Relaxed structures from a DFT study of the reaction SiHCl3(g) → SiCl3* + H* (dissociative adsorption) at the two atoms of one dimer (bare Ge and bare Ge) on clean Si(001)-2×1

They can include metastable forms and reference structures, such as a clean host or a free molecule. Learned potentials proposed many of the starting structures, and made any amorphous part.

A slab (Cl3Ge2H33Si111), relaxed in r2SCAN+rVV10 with the first 64 atoms held:
149
Lattice="15.3748 0 0 0 15.3748 0 0 0 27.5" pbc="T T F"
H 1.922 0.789 6
H 5.766 0.789 6
H 9.609 0.789 6
H 13.453 0.789 6
H 1.922 3.055 6
H 5.766 3.055 6
H 9.609 3.055 6
H 13.453 3.055 6
H 1.922 4.633 6
H 5.766 4.633 6
H 9.609 4.633 6
H 13.453 4.633 6
H 1.922 6.899 6
H 5.766 6.899 6
H 9.609 6.899 6
H 13.453 6.899 6
H 1.922 8.476 6
H 5.766 8.476 6
H 9.609 8.476 6
H 13.453 8.476 6
H 1.922 10.742 6
H 5.766 10.742 6
H 9.609 10.742 6
H 13.453 10.742 6
H 1.922 12.32 6
H 5.766 12.32 6
H 9.609 12.32 6
H 13.453 12.32 6
H 1.922 14.586 6
H 5.766 14.586 6
H 9.609 14.586 6
H 13.453 14.586 6
Si 1.922 1.922 6.968
Si 5.766 1.922 6.968
Si 9.609 1.922 6.968
Si 13.453 1.922 6.968
Si 1.922 5.766 6.968
Si 5.766 5.766 6.968
Si 9.609 5.766 6.968
Si 13.453 5.766 6.968
Si 1.922 9.609 6.968
Si 5.766 9.609 6.968
Si 9.609 9.609 6.968
Si 13.453 9.609 6.968
Si 1.922 13.453 6.968
Si 5.766 13.453 6.968
Si 9.609 13.453 6.968
Si 13.453 13.453 6.968
Si 0 1.922 8.327
Si 3.844 1.922 8.327
Si 7.687 1.922 8.327
Si 11.531 1.922 8.327
Si 0 5.766 8.327
Si 3.844 5.766 8.327
Si 7.687 5.766 8.327
Si 11.531 5.766 8.327
Si 0 9.609 8.327
Si 3.844 9.609 8.327
Si 7.687 9.609 8.327
Si 11.531 9.609 8.327
Si 0 13.453 8.327
Si 3.844 13.453 8.327
Si 7.687 13.453 8.327
Si 11.531 13.453 8.327
Si 3.909 0 9.681
Si 7.672 0 9.685
Si 11.597 0 9.681
Si 15.36 0 9.685
Si 3.858 3.842 9.682
Si 7.629 3.846 9.687
Si 11.547 3.843 9.687
Si 15.312 3.843 9.68
Si 3.907 7.687 9.681
Si 7.671 7.687 9.685
Si 11.595 7.687 9.682
Si 15.357 7.687 9.685
Si 3.858 11.533 9.682
Si 7.628 11.529 9.686
Si 11.545 11.531 9.687
Si 15.31 11.533 9.679
Si 1.955 0.001 10.94
Si 1.89 3.844 10.939
Si 1.952 7.687 10.94
Si 9.639 7.686 10.94
Si 1.888 11.533 10.937
Si 9.643 15.373 10.939
Si 9.583 3.848 10.955
Si 9.581 11.522 10.956
Si 5.794 0.001 11.141
Si 13.484 -0.001 11.141
Si 5.734 3.84 11.136
Si 13.427 3.84 11.137
Si 5.792 7.687 11.139
Si 13.481 7.688 11.142
Si 5.734 11.536 11.135
Si 13.426 11.534 11.137
Si 1.924 1.923 12.267
Si 9.614 1.917 12.272
Si 1.921 5.765 12.267
Si 9.618 5.775 12.279
Si 1.918 9.612 12.264
Si 9.615 9.595 12.283
Si 1.922 13.453 12.267
Si 9.612 13.454 12.271
Si 5.765 1.921 12.549
Si 13.455 1.92 12.548
Si 5.756 5.76 12.542
Si 13.45 5.759 12.542
Si 5.755 9.615 12.539
Si 13.447 9.616 12.543
Si 5.764 13.455 12.55
Si 13.452 13.454 12.55
Si 3.738 1.819 13.804
Si 11.432 1.806 13.806
Si 0.108 2.029 13.802
Si 7.793 2.019 13.802
Si 7.787 5.63 13.771
Si 0.102 5.654 13.797
Si 3.736 5.875 13.804
Si 11.439 5.876 13.813
Si 3.733 9.511 13.797
Si 11.436 9.5 13.817
Si 0.099 9.723 13.796
Si 7.782 9.742 13.775
Si 0.106 13.347 13.803
Si 7.792 13.351 13.803
Si 3.737 13.565 13.804
Si 11.427 13.564 13.808
Si 0.994 0 14.536
Si 2.854 3.847 14.541
Si 10.552 3.843 14.508
Si 0.976 7.69 14.524
Si 2.851 11.538 14.538
Si 10.542 11.529 14.515
Si 8.681 15.373 14.541
Ge 8.594 7.685 14.675
Si 8.333 3.839 15.235
Si 3.197 7.696 15.246
Si 8.32 11.532 15.244
Si 3.218 0.004 15.264
Si 10.905 -0.001 15.271
Si 0.628 3.845 15.262
Si 0.626 11.531 15.262
Ge 11.012 7.686 15.448
H 7.558 7.674 16.459
Cl 5.701 5.781 17.542
Si 6.887 7.4 17.772
Cl 5.811 9.04 18.248
Cl 8.332 7.046 19.134

A slab (Cl3Ge2H33Si111), relaxed in r2SCAN+rVV10 with the first 64 atoms held:
149
Lattice="15.3748 0 0 0 15.3748 0 0 0 27.5" pbc="T T F"
H 1.922 0.789 6
H 5.766 0.789 6
H 9.609 0.789 6
H 13.453 0.789 6
H 1.922 3.055 6
H 5.766 3.055 6
H 9.609 3.055 6
H 13.453 3.055 6
H 1.922 4.633 6
H 5.766 4.633 6
H 9.609 4.633 6
H 13.453 4.633 6
H 1.922 6.899 6
H 5.766 6.899 6
H 9.609 6.899 6
H 13.453 6.899 6
H 1.922 8.476 6
H 5.766 8.476 6
H 9.609 8.476 6
H 13.453 8.476 6
H 1.922 10.742 6
H 5.766 10.742 6
H 9.609 10.742 6
H 13.453 10.742 6
H 1.922 12.32 6
H 5.766 12.32 6
H 9.609 12.32 6
H 13.453 12.32 6
H 1.922 14.586 6
H 5.766 14.586 6
H 9.609 14.586 6
H 13.453 14.586 6
Si 1.922 1.922 6.968
Si 5.766 1.922 6.968
Si 9.609 1.922 6.968
Si 13.453 1.922 6.968
Si 1.922 5.766 6.968
Si 5.766 5.766 6.968
Si 9.609 5.766 6.968
Si 13.453 5.766 6.968
Si 1.922 9.609 6.968
Si 5.766 9.609 6.968
Si 9.609 9.609 6.968
Si 13.453 9.609 6.968
Si 1.922 13.453 6.968
Si 5.766 13.453 6.968
Si 9.609 13.453 6.968
Si 13.453 13.453 6.968
Si 0 1.922 8.327
Si 3.844 1.922 8.327
Si 7.687 1.922 8.327
Si 11.531 1.922 8.327
Si 0 5.766 8.327
Si 3.844 5.766 8.327
Si 7.687 5.766 8.327
Si 11.531 5.766 8.327
Si 0 9.609 8.327
Si 3.844 9.609 8.327
Si 7.687 9.609 8.327
Si 11.531 9.609 8.327
Si 0 13.453 8.327
Si 3.844 13.453 8.327
Si 7.687 13.453 8.327
Si 11.531 13.453 8.327
Si 3.909 0 9.681
Si 7.671 0 9.685
Si 11.597 0 9.68
Si 15.36 0 9.684
Si 3.858 3.842 9.683
Si 7.629 3.846 9.687
Si 11.546 3.843 9.686
Si 15.31 3.842 9.679
Si 3.906 7.688 9.683
Si 7.669 7.688 9.685
Si 11.594 7.688 9.681
Si 15.357 7.687 9.683
Si 3.858 11.532 9.684
Si 7.629 11.529 9.688
Si 11.545 11.53 9.688
Si 15.311 11.532 9.68
Si 1.955 -0.001 10.939
Si 9.642 0.002 10.938
Si 1.888 3.842 10.938
Si 1.951 7.686 10.939
Si 9.639 7.688 10.939
Si 1.889 11.529 10.94
Si 9.583 3.85 10.956
Si 9.581 11.521 10.959
Si 5.794 0.002 11.141
Si 13.484 0.001 11.138
Si 5.734 3.842 11.137
Si 13.426 3.84 11.136
Si 5.792 7.689 11.142
Si 13.481 7.687 11.138
Si 5.734 11.534 11.138
Si 13.426 11.535 11.137
Si 1.92 1.921 12.266
Si 9.612 1.919 12.274
Si 1.916 5.763 12.266
Si 9.618 5.778 12.278
Si 1.916 9.606 12.268
Si 9.613 9.593 12.288
Si 1.923 13.451 12.267
Si 9.614 13.457 12.268
Si 13.452 1.92 12.548
Si 5.755 5.762 12.544
Si 13.447 5.76 12.54
Si 5.753 9.615 12.547
Si 13.45 9.614 12.539
Si 5.762 13.455 12.548
Si 13.456 13.457 12.547
Si 5.764 1.923 12.551
Si 3.734 1.814 13.802
Si 11.428 1.811 13.809
Si 0.104 2.025 13.802
Si 7.79 2.033 13.807
Si 7.791 5.643 13.769
Si 0.096 5.653 13.797
Si 3.73 5.868 13.801
Si 11.437 5.878 13.813
Si 3.729 9.499 13.803
Si 11.442 9.496 13.813
Si 0.097 9.716 13.799
Si 7.781 9.742 13.784
Si 0.107 13.346 13.802
Si 7.793 13.367 13.795
Si 3.737 13.558 13.804
Si 11.432 13.575 13.802
Si 0.996 -0.001 14.536
Si 8.678 0.012 14.542
Si 2.842 3.841 14.535
Si 10.549 3.849 14.514
Si 0.975 7.684 14.529
Si 2.848 11.529 14.536
Si 10.564 11.533 14.497
Ge 8.595 7.692 14.694
Si 8.327 3.854 15.241
Si 8.348 11.549 15.218
Si 3.22 -0.001 15.263
Si 10.902 0.002 15.271
Si 0.618 3.842 15.261
Si 3.198 7.682 15.255
Si 0.624 11.529 15.26
Ge 11.022 7.688 15.451
Cl 7 7.404 17.122
Cl 5.345 10.294 17.259
H 8.1 9.9 18.045
Si 6.816 9.2 18.122
Cl 6.322 8.78 20.037

A slab (Cl3Ge2H33Si111), relaxed in r2SCAN+rVV10 with the first 64 atoms held:
149
Lattice="15.3748 0 0 0 15.3748 0 0 0 27.5" pbc="T T F"
H 1.922 0.789 6
H 5.766 0.789 6
H 9.609 0.789 6
H 13.453 0.789 6
H 1.922 3.055 6
H 5.766 3.055 6
H 9.609 3.055 6
H 13.453 3.055 6
H 1.922 4.633 6
H 5.766 4.633 6
H 9.609 4.633 6
H 13.453 4.633 6
H 1.922 6.899 6
H 5.766 6.899 6
H 9.609 6.899 6
H 13.453 6.899 6
H 1.922 8.476 6
H 5.766 8.476 6
H 9.609 8.476 6
H 13.453 8.476 6
H 1.922 10.742 6
H 5.766 10.742 6
H 9.609 10.742 6
H 13.453 10.742 6
H 1.922 12.32 6
H 5.766 12.32 6
H 9.609 12.32 6
H 13.453 12.32 6
H 1.922 14.586 6
H 5.766 14.586 6
H 9.609 14.586 6
H 13.453 14.586 6
Si 1.922 1.922 6.968
Si 5.766 1.922 6.968
Si 9.609 1.922 6.968
Si 13.453 1.922 6.968
Si 1.922 5.766 6.968
Si 5.766 5.766 6.968
Si 9.609 5.766 6.968
Si 13.453 5.766 6.968
Si 1.922 9.609 6.968
Si 5.766 9.609 6.968
Si 9.609 9.609 6.968
Si 13.453 9.609 6.968
Si 1.922 13.453 6.968
Si 5.766 13.453 6.968
Si 9.609 13.453 6.968
Si 13.453 13.453 6.968
Si 0 1.922 8.327
Si 3.844 1.922 8.327
Si 7.687 1.922 8.327
Si 11.531 1.922 8.327
Si 0 5.766 8.327
Si 3.844 5.766 8.327
Si 7.687 5.766 8.327
Si 11.531 5.766 8.327
Si 0 9.609 8.327
Si 3.844 9.609 8.327
Si 7.687 9.609 8.327
Si 11.531 9.609 8.327
Si 0 13.453 8.327
Si 3.844 13.453 8.327
Si 7.687 13.453 8.327
Si 11.531 13.453 8.327
Si 3.908 0 9.68
Si 7.672 0 9.684
Si 11.597 0 9.681
Si 15.358 0 9.685
Si 3.858 3.843 9.683
Si 7.629 3.846 9.687
Si 11.545 3.845 9.69
Si 15.31 3.842 9.68
Si 3.908 7.687 9.681
Si 7.672 7.687 9.685
Si 11.594 7.687 9.683
Si 15.356 7.688 9.685
Si 3.858 11.532 9.682
Si 7.63 11.529 9.686
Si 11.548 11.531 9.687
Si 15.311 11.533 9.68
Si 1.954 0 10.938
Si 9.642 0 10.937
Si 1.889 3.842 10.939
Si 1.953 7.688 10.938
Si 9.639 7.687 10.943
Si 1.89 11.531 10.939
Si 9.58 3.854 10.959
Si 9.584 11.525 10.953
Si 5.793 -0.001 11.138
Si 13.482 -0.001 11.143
Si 5.734 3.841 11.135
Si 13.427 3.84 11.139
Si 5.794 7.686 11.14
Si 13.48 7.688 11.144
Si 5.734 11.534 11.133
Si 13.428 11.535 11.139
Si 1.922 1.921 12.267
Si 9.612 1.919 12.269
Si 1.919 5.765 12.264
Si 9.612 5.78 12.29
Si 1.921 9.61 12.266
Si 9.621 9.6 12.279
Si 1.922 13.453 12.265
Si 9.611 13.455 12.27
Si 5.762 1.92 12.544
Si 5.757 5.76 12.544
Si 13.45 5.759 12.545
Si 5.758 9.614 12.539
Si 13.452 9.617 12.545
Si 5.764 13.453 12.545
Si 13.451 1.919 12.552
Si 13.451 13.454 12.554
Si 3.738 1.814 13.802
Si 11.424 1.809 13.809
Si 0.107 2.025 13.804
Si 7.79 2.017 13.795
Si 7.78 5.63 13.792
Si 0.104 5.658 13.798
Si 3.733 5.87 13.798
Si 11.439 5.874 13.817
Si 3.737 9.505 13.8
Si 11.44 9.503 13.816
Si 0.105 9.719 13.8
Si 7.79 9.745 13.768
Si 0.109 13.347 13.803
Si 7.789 13.345 13.798
Si 3.738 13.561 13.799
Si 11.423 13.564 13.811
Si 1.002 -0.001 14.536
Si 2.851 3.841 14.537
Si 10.541 3.845 14.515
Si 0.988 7.688 14.533
Si 2.851 11.533 14.534
Si 10.534 11.529 14.516
Si 8.668 15.369 14.537
Ge 8.595 7.691 14.684
Si 8.319 3.827 15.245
Si 8.31 11.531 15.249
Si 3.228 -0.001 15.265
Si 10.89 -0.001 15.269
Si 0.627 3.843 15.258
Si 3.214 7.687 15.255
Si 0.628 11.532 15.264
Ge 11.017 7.688 15.445
H 7.622 7.959 16.513
Si 7.667 7.949 18.013
Cl 8.149 6.076 18.59
Cl 9.057 9.278 18.627
Cl 5.827 8.469 18.663
